Relaxed crystal structures

K4Cu3O6 (C2/m), relaxed in r2SCAN:
{"group": "C2/m", "cell": {"a": 11.937, "b": 6.152, "c": 8.189, "beta": 132.7}, "sites": [["Cu", "2a", 0, 0, 0], ["Cu", "4i", -0.0218, 0, 0.3061], ["O", "8j", -0.0436, 0.2026, 0.113], ["O", "4h", 0, 0.1958, 0.5], ["K", "4i", 0.6731, 0, 0.2449], ["K", "4i", 0.6563, 0, 0.7974]]}

K4Cu3O6 (Cm), relaxed in r2SCAN:
{"group": "Cm", "cell": {"a": 11.966, "b": 6.143, "c": 8.199, "beta": 132.77}, "sites": [["Cu", "2a", 0, 0, 0], ["Cu", "2a", -0.0254, 0, 0.306], ["Cu", "2a", 0.0179, 0, 0.6915], ["O", "4b", -0.0441, 0.2044, 0.1092], ["O", "4b", 0.0435, 0.1999, 0.8838], ["O", "4b", -0.0085, 0.1976, 0.5036], ["K", "2a", 0.6718, 0, 0.2407], ["K", "2a", 0.3279, 0, 0.7514], ["K", "2a", 0.6593, 0, 0.7999], ["K", "2a", 0.3461, 0, 0.2039]]}

Ba3Cu5O10 (P-1), relaxed in r2SCAN:
{"group": "P-1", "cell": {"a": 7.049, "b": 7.21, "c": 7.232, "alpha": 61.09, "beta": 64.27, "gamma": 64.22}, "sites": [["Ba", "1a", 0, 0, 0], ["Ba", "2i", 0.3258, 0.33, 0.343], ["Cu", "1b", 0, 0, 0.5], ["Cu", "2i", 0.2032, 0.3929, 0.9081], ["Cu", "2i", 0.3963, 0.7914, 0.3055], ["O", "2i", 0.0783, 0.5738, 0.0643], ["O", "2i", 0.1209, 0.7767, 0.3752], ["O", "2i", 0.2916, 0.918, 0.508], ["O", "2i", 0.3244, 0.205, 0.7603], ["O", "2i", 0.485, 0.3401, 0.898]]}

K8Cu3O8 (C2/m), relaxed in r2SCAN:
{"group": "C2/m", "cell": {"a": 11.116, "b": 8.113, "c": 6.735, "beta": 94.33}, "sites": [["Cu", "2a", 0, 0, 0], ["Cu", "4i", 0.2372, 0, 0.2292], ["O", "4i", 0.0703, 0, 0.2751], ["O", "4i", 0.1732, 0, 0.9598], ["O", "4i", 0.2838, 0, 0.4957], ["O", "4i", 0.394, 0, 0.1638], ["K", "8j", 0.118, 0.1955, 0.6286], ["K", "8j", 0.3782, 0.1724, 0.8401]]}

K10Cu3O7 (P1), relaxed in r2SCAN:
{"group": "P1", "cell": {"a": 7.108, "b": 7.249, "c": 8.542, "alpha": 91, "beta": 100.57, "gamma": 93.77}, "sites": [["Cu", "1a", 0.667, 0.667, 0.667], ["Cu", "1a", 0.3039, 0.1598, -0.0237], ["Cu", "1a", 0.1885, 0.3898, 0.3208], ["O", "1a", 0.4565, 0.7084, 0.759], ["O", "1a", 0.8177, 0.4729, 0.6547], ["O", "1a", 0.7289, 0.868, 0.5381], ["O", "1a", 0.0578, 0.0776, -0.0872], ["O", "1a", 0.5499, 0.2565, 0.0273], ["O", "1a", 0.1295, 0.6063, 0.2273], ["O", "1a", 0.2421, 0.1741, 0.4159], ["K", "1a", 0.8281, 0.5927, 0.3749], ["K", "1a", 0.3424, 0.8252, 0.4678], ["K", "1a", 0.4266, 0.3431, 0.6848], ["K", "1a", 0.675, 1.0127, -0.1575], ["K", "1a", 0.0934, 0.7692, 0.7586], ["K", "1a", 0.9764, 0.1723, 0.6091], ["K", "1a", 0.8952, 0.3964, -0.0226], ["K", "1a", 0.0351, 0.9579, 0.1877], ["K", "1a", 0.4082, 0.5871, 0.0456], ["K", "1a", 0.5738, 0.1593, 0.3261]]}

K8Cu3O8 (P-1), relaxed in r2SCAN:
{"group": "P-1", "cell": {"a": 6.715, "b": 6.737, "c": 7.14, "alpha": 92.82, "beta": 108.34, "gamma": 85.31}, "sites": [["Cu", "1a", 0, 0, 0], ["Cu", "2i", 0.2369, 0.7712, 0.7662], ["O", "2i", 0.1713, 0.0403, 0.8295], ["O", "2i", 0.0724, 0.7257, 0.9315], ["O", "2i", 0.3994, 0.8371, 0.6183], ["O", "2i", 0.2797, 0.5047, 0.7154], ["K", "2i", 0.4619, 0.8415, 0.191], ["K", "2i", 0.7008, 0.6211, 0.9347], ["K", "2i", 0.906, 0.3629, 0.67], ["K", "2i", 0.2196, 0.1617, 0.4401]]}

K8Cu3O8 (P-1), relaxed in r2SCAN:
{"group": "P-1", "cell": {"a": 6.867, "b": 6.829, "c": 8.185, "alpha": 85.92, "beta": 100.95, "gamma": 59.4}, "sites": [["Cu", "1a", 0, 0, 0], ["Cu", "2i", 0.2377, 0.782, 0.7528], ["O", "2i", 0.2167, 0.0104, 0.8799], ["O", "2i", -0.0197, 0.8264, 0.8325], ["O", "2i", 0.4606, 0.7795, 0.6567], ["O", "2i", 0.2718, 0.5224, 0.6749], ["K", "2i", 0.4745, 0.9219, 0.2038], ["K", "2i", 0.7402, 0.595, 0.995], ["K", "2i", 0.7299, 0.3226, 0.6292], ["K", "2i", 0.188, 0.2427, 0.4543]]}

Sr3Cu5O10 (P-1), relaxed in r2SCAN:
{"group": "P-1", "cell": {"a": 6.884, "b": 6.919, "c": 6.993, "alpha": 58.16, "beta": 65.54, "gamma": 64.79}, "sites": [["Sr", "1a", 0, 0, 0], ["Sr", "2i", 0.3287, 0.3326, 0.3423], ["Cu", "1b", 0, 0, 0.5], ["Cu", "2i", 0.201, 0.3979, 0.9038], ["Cu", "2i", 0.4001, 0.7967, 0.2989], ["O", "2i", 0.0839, 0.5762, 0.0649], ["O", "2i", 0.1217, 0.7777, 0.3678], ["O", "2i", 0.2996, 0.9239, 0.5026], ["O", "2i", 0.3152, 0.206, 0.758], ["O", "2i", 0.4851, 0.342, 0.9014]]}
